Relaxed crystal structures

LiBaPO4 (Cc), relaxed in PBE:
{"group": "Cc", "cell": {"a": 5.303, "b": 8.771, "c": 8.7, "beta": 90.19}, "sites": [["Ba", "4a", 0, 0.0072, 0], ["Li", "4a", -0.0054, 0.3404, 0.6826], ["P", "4a", -0.0067, 0.3259, 0.2866], ["O", "4a", 0.0609, 0.3347, 0.4613], ["O", "4a", 0.832, 0.468, 0.2417], ["O", "4a", 0.8357, 0.1778, 0.2602], ["O", "4a", 0.2408, 0.3199, 0.1918]]}

AlPO4 (Cc), relaxed in PBE:
{"group": "Cc", "cell": {"a": 5.108, "b": 8.982, "c": 8.486, "beta": 89.99}, "sites": [["Al", "4a", 0, 0.335, 0.665], ["P", "4a", 0.0001, 0.3352, 0.2903], ["O", "4a", 0.0818, 0.3416, 0.4648], ["O", "4a", 0.9045, 0.4891, 0.2343], ["O", "4a", 0.7761, 0.222, 0.2713], ["O", "4a", 0.2383, 0.2887, 0.1905]]}

Na3PO4 (Pmn21), relaxed in PBE:
{"group": "Pmn2_1", "cell": {"a": 6.893, "b": 5.947, "c": 5.52}, "sites": [["Na", "4b", 0.2444, 0.3212, 0.985], ["Na", "2a", 0.5, 0.8575, 0.9827], ["P", "2a", 0, 0.8175, -0.0081], ["O", "4b", 0.1865, 0.6951, 0.8964], ["O", "2a", 0, 0.0677, 0.9032], ["O", "2a", 0.5, 0.1895, 0.7744]]}

K3PO4 (Pmn21), relaxed in PBE:
{"group": "Pmn2_1", "cell": {"a": 7.62, "b": 6.692, "c": 6.093}, "sites": [["K", "4b", 0.2384, 0.3275, 0.99], ["K", "2a", 0.5, 0.8815, 0.9864], ["P", "2a", 0, 0.8142, 0.0004], ["O", "4b", 0.1691, 0.7113, 0.9055], ["O", "2a", 0, 0.042, 0.939], ["O", "2a", 0.5, 0.2101, 0.7561]]}

K3PO4 (Pmmn), relaxed in PBE:
{"group": "Pmmn", "origin": 2, "cell": {"a": 5.864, "b": 8.016, "c": 5.98}, "sites": [["K", "2a", 0.25, 0.25, 0.2118], ["K", "4e", 0.25, 0.0054, 0.7169], ["P", "2b", 0.25, 0.75, 0.2953], ["O", "4e", 0.25, 0.5888, 0.1484], ["O", "4f", 0.534, 0.25, 0.5489]]}

K3PO4 (Cmc21), relaxed in PBE:
{"group": "Cmc2_1", "cell": {"a": 8.811, "b": 7.482, "c": 8.582}, "sites": [["K", "8b", 0.2893, 0.0242, 0.25], ["K", "4a", 0, 0.8264, -0.011], ["P", "4a", 0, 0.2627, 0.0218], ["O", "4a", 0, 0.2025, 0.1966], ["O", "4a", 0, 0.4719, 1.0121], ["O", "8b", 0.1462, 0.1881, 0.9411]]}

CsPO3 (Cmc21), relaxed in PBE:
{"group": "Cmc2_1", "cell": {"a": 6.573, "b": 13.69, "c": 4.654}, "sites": [["Cs", "4a", 0, 0.1556, 0], ["P", "4a", 0, 0.4291, 0.0477], ["O", "4a", 0, 0.4657, 0.384], ["O", "8b", 0.1971, 0.3762, 0.9972]]}

LaPO4 (P6422), relaxed in PBE:
{"group": "P6_422", "cell": {"a": 7.278, "c": 6.502}, "sites": [["La", "3c", 0.5, 0, 0], ["P", "3d", 0.5, 0, 0.5], ["O", "12k", 0.1361, 0.4471, 0.6869]]}

Cs3PO4 (Cc), relaxed in PBE:
{"group": "Cc", "cell": {"a": 10.967, "b": 6.511, "c": 12.649, "beta": 123.82}, "sites": [["Cs", "4a", 0.25, -0.0403, 0.378], ["Cs", "4a", 0.7517, 1.014, 0.6182], ["Cs", "4a", 0.4989, -0.0529, 0.2376], ["P", "4a", 0.0235, -0.0267, 0.0242], ["O", "4a", -0.0652, 0.1708, 0.0129], ["O", "4a", 0.9996, 0.8033, 0.0996], ["O", "4a", 0.1917, 1.0263, 0.0997], ["O", "4a", 0.9714, 0.8878, 0.8894]]}

RbPO3 (Cmc21), relaxed in PBE:
{"group": "Cmc2_1", "cell": {"a": 6.208, "b": 13.22, "c": 4.583}, "sites": [["Rb", "4a", 0, 0.1577, 0], ["P", "4a", 0, 0.4262, 0.0502], ["O", "4a", 0, 0.4633, 0.3918], ["O", "8b", 0.2087, 0.3717, 0.9971]]}

RbPO3 (P21), relaxed in PBE:
{"group": "P2_1", "cell": {"a": 7.483, "b": 4.531, "c": 6.468, "beta": 116.42}, "sites": [["Rb", "2a", 0.6775, 0.22, 0.3483], ["P", "2a", 0.1495, 0.2935, 0.0941], ["O", "2a", -0.0111, 0.5424, 0.0884], ["O", "2a", 0.2425, 0.1808, 0.3382], ["O", "2a", 0.2818, 0.4101, 0.9941]]}
